Relaxed structures from a DFT study of Rh(CH3C(O)CHC(CH2)O)(acac) adsorbed on Rh(211)

They can include metastable forms and reference structures, such as a clean host or a free molecule. Learned potentials proposed many of the starting structures, and made any amorphous part.

A slab (C10H13O4Rh121), relaxed in rev-vdW-DF2 with the first 60 atoms held:
148
Lattice="13.4753 0 0 -2.6951 13.2031 0 0 0 25" pbc="T T F"
Rh 6.738 0 6
Rh -0.27 1.32 6
Rh 6.199 2.641 6
Rh -0.808 3.961 6
Rh 5.66 5.281 6
Rh -1.347 6.601 6
Rh 5.121 7.922 6
Rh -1.887 9.242 6
Rh 4.582 10.562 6
Rh -2.426 11.883 6
Rh 2.156 0.44 6.778
Rh 8.624 1.76 6.778
Rh 1.617 3.081 6.778
Rh 8.085 4.401 6.778
Rh 1.078 5.721 6.778
Rh 7.546 7.042 6.778
Rh 0.539 8.362 6.778
Rh 7.007 9.682 6.778
Rh 0 11.002 6.778
Rh 6.468 12.323 6.778
Rh 11.05 0.88 7.556
Rh 4.043 2.2 7.556
Rh 10.511 3.521 7.556
Rh 3.504 4.841 7.556
Rh 9.972 6.161 7.556
Rh 2.965 7.482 7.556
Rh 9.433 8.802 7.556
Rh 2.426 10.122 7.556
Rh 8.894 11.443 7.556
Rh 1.887 12.763 7.556
Rh 0 0 8.334
Rh 6.468 1.32 8.334
Rh -0.539 2.641 8.334
Rh 5.929 3.961 8.334
Rh -1.078 5.281 8.334
Rh 5.39 6.601 8.334
Rh -1.617 7.922 8.334
Rh 4.851 9.242 8.334
Rh -2.156 10.562 8.334
Rh 4.312 11.883 8.334
Rh 8.894 0.44 9.112
Rh 1.887 1.76 9.112
Rh 8.355 3.081 9.112
Rh 1.347 4.401 9.112
Rh 7.816 5.721 9.112
Rh 0.808 7.042 9.112
Rh 7.277 8.362 9.112
Rh 0.27 9.682 9.112
Rh 6.738 11.002 9.112
Rh -0.269 12.323 9.112
Rh 4.312 0.88 9.89
Rh 10.78 2.2 9.89
Rh 3.773 3.521 9.89
Rh 10.241 4.841 9.89
Rh 3.234 6.161 9.89
Rh 9.702 7.482 9.89
Rh 2.695 8.802 9.89
Rh 9.163 10.122 9.89
Rh 2.156 11.443 9.89
Rh 8.624 12.763 9.89
Rh 12.645 3.952 10.649
Rh 11.563 9.242 10.645
Rh 11.027 11.879 10.648
Rh 13.185 1.315 10.65
Rh 6.179 2.635 10.653
Rh 5.635 5.274 10.653
Rh 12.102 6.601 10.652
Rh 5.107 7.922 10.651
Rh 4.565 10.56 10.654
Rh 4.023 13.198 10.65
Rh 2.123 0.433 11.388
Rh 8.596 1.755 11.398
Rh 1.587 3.082 11.399
Rh 8.058 4.394 11.399
Rh 1.048 5.727 11.41
Rh 7.516 7.03 11.402
Rh 0.506 8.353 11.411
Rh 6.989 9.674 11.395
Rh -0.029 10.995 11.39
Rh 6.439 12.319 11.398
Rh 11.053 0.891 12.193
Rh 4.037 2.211 12.175
Rh 10.507 3.527 12.191
Rh 3.504 4.862 12.206
Rh 9.962 6.161 12.201
Rh 2.955 7.492 12.197
Rh 9.442 8.77 12.211
Rh 2.433 10.111 12.197
Rh 8.895 11.444 12.183
Rh 1.887 12.755 12.175
Rh -0.002 0.001 13.033
Rh 6.453 1.304 13.03
Rh -0.536 2.64 13.023
Rh 5.934 3.963 13.04
Rh -1.054 5.258 13.003
Rh 5.389 6.61 13.026
Rh 4.856 9.246 13.021
Rh -2.155 10.564 13.023
Rh 4.321 11.879 13.035
Rh -1.584 7.942 13.061
Rh 8.886 0.444 13.702
Rh 1.871 1.749 13.689
Rh 8.322 3.056 13.685
Rh 1.365 4.381 13.706
Rh 7.774 5.723 13.687
Rh 7.274 8.36 13.696
Rh 0.255 9.731 13.687
Rh 6.726 10.995 13.694
Rh -0.293 12.334 13.689
Rh 0.805 7.022 13.755
Rh 4.252 0.871 14.41
Rh 3.733 3.474 14.416
Rh 9.098 10.126 14.416
Rh 2.096 11.475 14.408
Rh 8.571 12.738 14.413
Rh 10.732 2.191 14.474
Rh 10.156 4.819 14.46
Rh 3.218 6.152 14.47
Rh 9.705 7.524 14.486
Rh 2.666 8.837 14.488
Rh 12.042 6.477 15.236
O 0.46 7.189 16.113
H -1.13 9.3 16.225
H 5.474 8.209 16.254
C 11.372 2.639 16.434
O 3.335 6.657 16.405
C 11.246 4.098 16.495
O 12.309 4.837 16.498
C 3.353 7.975 16.493
C 0.78 8.358 16.52
H 12.402 2.29 16.566
C 9.898 4.666 16.615
O 10.393 7.037 16.617
C 2.156 8.784 16.613
C 9.567 6.044 16.806
H 9.104 3.957 16.863
C 4.673 8.579 16.913
H 4.662 9.677 16.872
H 10.634 2.084 17.034
H 7.435 5.708 16.968
C -0.313 9.288 16.966
H 7.944 7.426 17.091
H 2.302 9.771 17.061
H 0.043 10.311 17.139
C 8.207 6.392 17.348
H 4.899 8.254 17.943
H -0.738 8.886 17.903
H 8.234 6.298 18.448

A slab (C10H13O4Rh121), relaxed in rev-vdW-DF2 with the first 60 atoms held:
148
Lattice="13.4753 0 0 -2.6951 13.2031 0 0 0 25" pbc="T T F"
Rh 6.738 0 6
Rh -0.27 1.32 6
Rh 6.199 2.641 6
Rh -0.808 3.961 6
Rh 5.66 5.281 6
Rh -1.347 6.601 6
Rh 5.121 7.922 6
Rh -1.887 9.242 6
Rh 4.582 10.562 6
Rh -2.426 11.883 6
Rh 2.156 0.44 6.778
Rh 8.624 1.76 6.778
Rh 1.617 3.081 6.778
Rh 8.085 4.401 6.778
Rh 1.078 5.721 6.778
Rh 7.546 7.042 6.778
Rh 0.539 8.362 6.778
Rh 7.007 9.682 6.778
Rh 0 11.002 6.778
Rh 6.468 12.323 6.778
Rh 11.05 0.88 7.556
Rh 4.043 2.2 7.556
Rh 10.511 3.521 7.556
Rh 3.504 4.841 7.556
Rh 9.972 6.161 7.556
Rh 2.965 7.482 7.556
Rh 9.433 8.802 7.556
Rh 2.426 10.122 7.556
Rh 8.894 11.443 7.556
Rh 1.887 12.763 7.556
Rh 0 0 8.334
Rh 6.468 1.32 8.334
Rh -0.539 2.641 8.334
Rh 5.929 3.961 8.334
Rh -1.078 5.281 8.334
Rh 5.39 6.601 8.334
Rh -1.617 7.922 8.334
Rh 4.851 9.242 8.334
Rh -2.156 10.562 8.334
Rh 4.312 11.883 8.334
Rh 8.894 0.44 9.112
Rh 1.887 1.76 9.112
Rh 8.355 3.081 9.112
Rh 1.347 4.401 9.112
Rh 7.816 5.721 9.112
Rh 0.808 7.042 9.112
Rh 7.277 8.362 9.112
Rh 0.27 9.682 9.112
Rh 6.738 11.002 9.112
Rh -0.269 12.323 9.112
Rh 4.312 0.88 9.89
Rh 10.78 2.2 9.89
Rh 3.773 3.521 9.89
Rh 10.241 4.841 9.89
Rh 3.234 6.161 9.89
Rh 9.702 7.482 9.89
Rh 2.695 8.802 9.89
Rh 9.163 10.122 9.89
Rh 2.156 11.443 9.89
Rh 8.624 12.763 9.89
Rh 13.187 1.309 10.643
Rh 12.647 3.958 10.642
Rh 12.106 6.604 10.644
Rh 11.031 11.875 10.648
Rh 6.179 2.636 10.656
Rh 5.638 5.276 10.66
Rh 5.102 7.917 10.656
Rh 11.57 9.239 10.653
Rh 4.562 10.559 10.655
Rh 4.021 13.201 10.656
Rh 2.126 0.428 11.389
Rh 8.596 1.758 11.4
Rh 1.583 3.084 11.403
Rh 8.055 4.396 11.398
Rh 1.045 5.72 11.417
Rh 7.521 7.034 11.394
Rh 0.519 8.348 11.417
Rh 6.977 9.676 11.395
Rh -0.028 10.984 11.398
Rh 6.438 12.322 11.398
Rh 11.049 0.891 12.186
Rh 4.04 2.204 12.176
Rh 10.511 3.53 12.186
Rh 3.497 4.851 12.196
Rh 9.965 6.173 12.203
Rh 2.959 7.47 12.191
Rh 9.431 8.788 12.191
Rh 2.436 10.109 12.195
Rh 8.89 11.442 12.178
Rh 1.889 12.744 12.189
Rh 6.475 1.326 13.046
Rh 12.932 2.621 12.991
Rh 5.93 3.968 13.044
Rh 12.387 5.288 12.981
Rh 5.39 6.611 13.033
Rh -1.61 7.929 13.015
Rh 4.859 9.249 13.034
Rh 11.311 10.565 13.031
Rh 4.321 11.886 13.032
Rh 10.778 13.196 13.031
Rh 8.899 0.454 13.707
Rh 1.867 1.744 13.684
Rh 8.354 3.082 13.705
Rh 1.298 4.361 13.711
Rh 7.794 5.719 13.698
Rh 7.257 8.364 13.693
Rh 0.247 9.688 13.691
Rh 6.723 11.009 13.696
Rh -0.293 12.321 13.69
Rh 0.76 7.033 13.763
Rh 4.248 0.872 14.408
Rh 3.716 3.464 14.405
Rh 10.212 4.847 14.445
Rh 9.096 10.131 14.411
Rh 2.092 11.46 14.422
Rh 8.575 12.74 14.413
Rh 10.806 2.219 14.467
Rh 3.178 6.129 14.454
Rh 9.653 7.501 14.457
Rh 2.686 8.813 14.466
O -0.107 4.653 16.035
H 12.88 2.167 16.199
C 11.949 2.745 16.175
C 12.171 4.192 16.205
Rh 0.433 6.601 16.295
C 11.001 5.036 16.432
O 2.374 5.985 16.447
H 9.383 7.973 16.398
C 3.446 6.797 16.49
O -1.436 7.23 16.497
C 3.311 8.246 16.461
H 1.468 11.063 16.545
C 11.008 6.472 16.588
H 4.245 8.787 16.648
H 5.586 6.697 16.69
C 2.094 8.989 16.674
O 0.902 8.469 16.788
H 11.213 2.41 16.924
H 10.166 4.524 16.927
H 4.752 5.126 16.869
H 3.204 10.829 17.028
C 4.691 6.2 17.093
C 9.76 7.151 17.091
C 2.186 10.429 17.122
H 8.937 6.45 17.268
H 10.002 7.714 18.007
H 4.674 6.334 18.189
H 1.859 10.516 18.173

A slab (C10H13O4Rh121), relaxed in rev-vdW-DF2 with the first 60 atoms held:
148
Lattice="13.4753 0 0 -2.6951 13.2031 0 0 0 25" pbc="T T F"
Rh 6.738 0 6
Rh -0.27 1.32 6
Rh 6.199 2.641 6
Rh -0.808 3.961 6
Rh 5.66 5.281 6
Rh -1.347 6.601 6
Rh 5.121 7.922 6
Rh -1.887 9.242 6
Rh 4.582 10.562 6
Rh -2.426 11.883 6
Rh 2.156 0.44 6.778
Rh 8.624 1.76 6.778
Rh 1.617 3.081 6.778
Rh 8.085 4.401 6.778
Rh 1.078 5.721 6.778
Rh 7.546 7.042 6.778
Rh 0.539 8.362 6.778
Rh 7.007 9.682 6.778
Rh 0 11.002 6.778
Rh 6.468 12.323 6.778
Rh 11.05 0.88 7.556
Rh 4.043 2.2 7.556
Rh 10.511 3.521 7.556
Rh 3.504 4.841 7.556
Rh 9.972 6.161 7.556
Rh 2.965 7.482 7.556
Rh 9.433 8.802 7.556
Rh 2.426 10.122 7.556
Rh 8.894 11.443 7.556
Rh 1.887 12.763 7.556
Rh 0 0 8.334
Rh 6.468 1.32 8.334
Rh -0.539 2.641 8.334
Rh 5.929 3.961 8.334
Rh -1.078 5.281 8.334
Rh 5.39 6.601 8.334
Rh -1.617 7.922 8.334
Rh 4.851 9.242 8.334
Rh -2.156 10.562 8.334
Rh 4.312 11.883 8.334
Rh 8.894 0.44 9.112
Rh 1.887 1.76 9.112
Rh 8.355 3.081 9.112
Rh 1.347 4.401 9.112
Rh 7.816 5.721 9.112
Rh 0.808 7.042 9.112
Rh 7.277 8.362 9.112
Rh 0.27 9.682 9.112
Rh 6.738 11.002 9.112
Rh -0.269 12.323 9.112
Rh 4.312 0.88 9.89
Rh 10.78 2.2 9.89
Rh 3.773 3.521 9.89
Rh 10.241 4.841 9.89
Rh 3.234 6.161 9.89
Rh 9.702 7.482 9.89
Rh 2.695 8.802 9.89
Rh 9.163 10.122 9.89
Rh 2.156 11.443 9.89
Rh 8.624 12.763 9.89
Rh 5.64 5.278 10.648
Rh 5.099 7.922 10.646
Rh 13.188 1.317 10.653
Rh 6.179 2.634 10.65
Rh 12.65 3.958 10.655
Rh 12.107 6.598 10.659
Rh 11.567 9.239 10.654
Rh 4.562 10.56 10.651
Rh 11.029 11.878 10.655
Rh 4.022 13.2 10.657
Rh 2.132 0.435 11.397
Rh 8.594 1.764 11.424
Rh 1.593 3.073 11.399
Rh 8.056 4.385 11.422
Rh 1.056 5.711 11.393
Rh 7.52 7.024 11.399
Rh 0.506 8.354 11.394
Rh 6.975 9.679 11.391
Rh -0.034 10.998 11.398
Rh 6.436 12.329 11.4
Rh 11.05 0.894 12.188
Rh 4.045 2.207 12.197
Rh 10.503 3.526 12.188
Rh 3.509 4.829 12.194
Rh 9.979 6.141 12.2
Rh 2.961 7.472 12.179
Rh 9.43 8.797 12.177
Rh 2.419 10.133 12.181
Rh 8.886 11.464 12.19
Rh 1.883 12.773 12.196
Rh 0.011 0.01 13.031
Rh 6.465 1.319 13.027
Rh -0.517 2.645 13.033
Rh 5.931 3.962 13.005
Rh -1.066 5.276 13.029
Rh 5.383 6.615 13.01
Rh 11.855 7.918 13.042
Rh 4.841 9.243 13.036
Rh 11.314 10.564 13.042
Rh 4.308 11.88 13.032
Rh 8.877 0.422 13.695
Rh 1.885 1.764 13.701
Rh 1.352 4.401 13.702
Rh 7.776 5.739 13.703
Rh 0.791 7.035 13.691
Rh 7.25 8.364 13.688
Rh 0.247 9.673 13.691
Rh 6.714 10.992 13.69
Rh -0.287 12.317 13.697
Rh 8.322 3.068 13.778
Rh 3.183 6.176 14.416
Rh 9.629 7.504 14.406
Rh 2.625 8.79 14.41
Rh 9.099 10.097 14.408
Rh 2.096 11.407 14.412
Rh 8.582 12.716 14.422
Rh 4.242 0.849 14.477
Rh 10.816 2.179 14.454
Rh 3.79 3.525 14.471
Rh 10.198 4.842 14.463
Rh 7.984 3.208 16.345
O 6.711 4.757 16.317
H 5.189 6.788 16.329
C 11.276 2.919 16.427
O 6.544 1.867 16.485
C 5.275 2.099 16.495
C 4.684 3.444 16.458
C 10.799 4.293 16.484
O 9.49 4.586 16.485
C 5.451 4.663 16.51
H 8.083 12.775 16.491
C 4.4 0.945 16.577
C 10.491 1.725 16.636
H 12.357 2.814 16.568
H -0.76 5.268 16.616
O 9.191 1.687 16.771
H 3.68 5.902 16.807
H 12.28 0.513 16.926
C 4.78 5.948 16.912
H 11.315 6.352 16.857
H 4.883 0.042 16.964
H 3.391 1.124 16.967
H 3.704 3.511 16.953
C 11.192 0.455 17.053
C 11.71 5.347 17.057
H 5.005 6.149 17.975
H 10.959 0.225 18.107
H 11.793 5.21 18.15

A slab (C10H13O4Rh121), relaxed in rev-vdW-DF2 with the first 60 atoms held:
148
Lattice="13.4753 0 0 -2.6951 13.2031 0 0 0 25" pbc="T T F"
Rh 6.738 0 6
Rh -0.27 1.32 6
Rh 6.199 2.641 6
Rh -0.808 3.961 6
Rh 5.66 5.281 6
Rh -1.347 6.601 6
Rh 5.121 7.922 6
Rh -1.887 9.242 6
Rh 4.582 10.562 6
Rh -2.426 11.883 6
Rh 2.156 0.44 6.778
Rh 8.624 1.76 6.778
Rh 1.617 3.081 6.778
Rh 8.085 4.401 6.778
Rh 1.078 5.721 6.778
Rh 7.546 7.042 6.778
Rh 0.539 8.362 6.778
Rh 7.007 9.682 6.778
Rh 0 11.002 6.778
Rh 6.468 12.323 6.778
Rh 11.05 0.88 7.556
Rh 4.043 2.2 7.556
Rh 10.511 3.521 7.556
Rh 3.504 4.841 7.556
Rh 9.972 6.161 7.556
Rh 2.965 7.482 7.556
Rh 9.433 8.802 7.556
Rh 2.426 10.122 7.556
Rh 8.894 11.443 7.556
Rh 1.887 12.763 7.556
Rh 0 0 8.334
Rh 6.468 1.32 8.334
Rh -0.539 2.641 8.334
Rh 5.929 3.961 8.334
Rh -1.078 5.281 8.334
Rh 5.39 6.601 8.334
Rh -1.617 7.922 8.334
Rh 4.851 9.242 8.334
Rh -2.156 10.562 8.334
Rh 4.312 11.883 8.334
Rh 8.894 0.44 9.112
Rh 1.887 1.76 9.112
Rh 8.355 3.081 9.112
Rh 1.347 4.401 9.112
Rh 7.816 5.721 9.112
Rh 0.808 7.042 9.112
Rh 7.277 8.362 9.112
Rh 0.27 9.682 9.112
Rh 6.738 11.002 9.112
Rh -0.269 12.323 9.112
Rh 4.312 0.88 9.89
Rh 10.78 2.2 9.89
Rh 3.773 3.521 9.89
Rh 10.241 4.841 9.89
Rh 3.234 6.161 9.89
Rh 9.702 7.482 9.89
Rh 2.695 8.802 9.89
Rh 9.163 10.122 9.89
Rh 2.156 11.443 9.89
Rh 8.624 12.763 9.89
Rh 13.19 1.321 10.648
Rh 4.562 10.553 10.646
Rh 6.717 -0.001 10.655
Rh 6.187 2.639 10.652
Rh 12.65 3.96 10.652
Rh 5.647 5.272 10.653
Rh 12.105 6.597 10.654
Rh 5.105 7.913 10.651
Rh 11.564 9.236 10.662
Rh 11.032 11.877 10.654
Rh 2.133 0.435 11.393
Rh 8.598 1.754 11.434
Rh 1.59 3.074 11.394
Rh 8.066 4.37 11.434
Rh 1.046 5.714 11.392
Rh 7.519 7.032 11.395
Rh 0.502 8.355 11.394
Rh 6.98 9.683 11.399
Rh -0.03 10.998 11.396
Rh 6.439 12.318 11.387
Rh 11.057 0.88 12.179
Rh 4.05 2.197 12.185
Rh 10.496 3.511 12.197
Rh 3.502 4.836 12.179
Rh 9.965 6.162 12.185
Rh 2.96 7.481 12.174
Rh 9.426 8.833 12.214
Rh 2.415 10.123 12.175
Rh 8.894 11.444 12.195
Rh 1.889 12.764 12.182
Rh 0.025 0.004 13.012
Rh 6.455 1.304 13.016
Rh 12.932 2.644 13.031
Rh 5.925 3.965 13.027
Rh -1.077 5.283 13.035
Rh 5.38 6.594 13.036
Rh 11.855 7.929 13.043
Rh 4.838 9.23 13.033
Rh -2.157 10.569 13.042
Rh 4.306 11.865 13.018
Rh 8.878 0.404 13.663
Rh 1.877 1.761 13.7
Rh 1.327 4.397 13.693
Rh 7.791 5.718 13.692
Rh 0.794 7.041 13.69
Rh 7.245 8.337 13.682
Rh 0.252 9.682 13.697
Rh 6.689 10.987 13.672
Rh -0.267 12.328 13.702
Rh 8.281 3.039 13.962
Rh 10.772 2.19 14.428
Rh 3.703 3.53 14.412
Rh 10.208 4.887 14.413
Rh 3.17 6.156 14.413
Rh 9.633 7.468 14.409
Rh 2.634 8.785 14.413
Rh 2.111 11.412 14.418
Rh 8.666 12.799 14.395
Rh 4.272 0.877 14.463
Rh 9.055 10.118 14.535
C 7.367 2.519 15.903
C 6.703 1.233 16.136
H 6.697 3.37 16.064
C 8.755 2.794 16.154
Rh 6.6 13.035 16.245
O 7.332 0.134 16.349
C 5.255 1.213 16.3
O 9.71 1.836 16.293
H 5.389 8.674 16.381
H -2.294 12.153 16.415
O 6.15 11.088 16.468
C 9.171 11.401 16.544
O 8.62 12.633 16.479
H 4.844 2.172 16.648
H 10.141 4.442 16.566
C 6.956 10.114 16.645
C 8.395 10.198 16.634
H 8.383 4.86 16.722
H 6.981 7.953 16.793
H 4.918 0.36 16.906
C 9.131 4.071 16.87
H 11.074 10.435 16.887
C 6.306 8.799 16.975
C 10.606 11.421 16.999
H 8.908 9.329 17.057
H 9.222 3.855 17.951
H 6.019 8.808 18.041
H 10.642 11.723 18.061
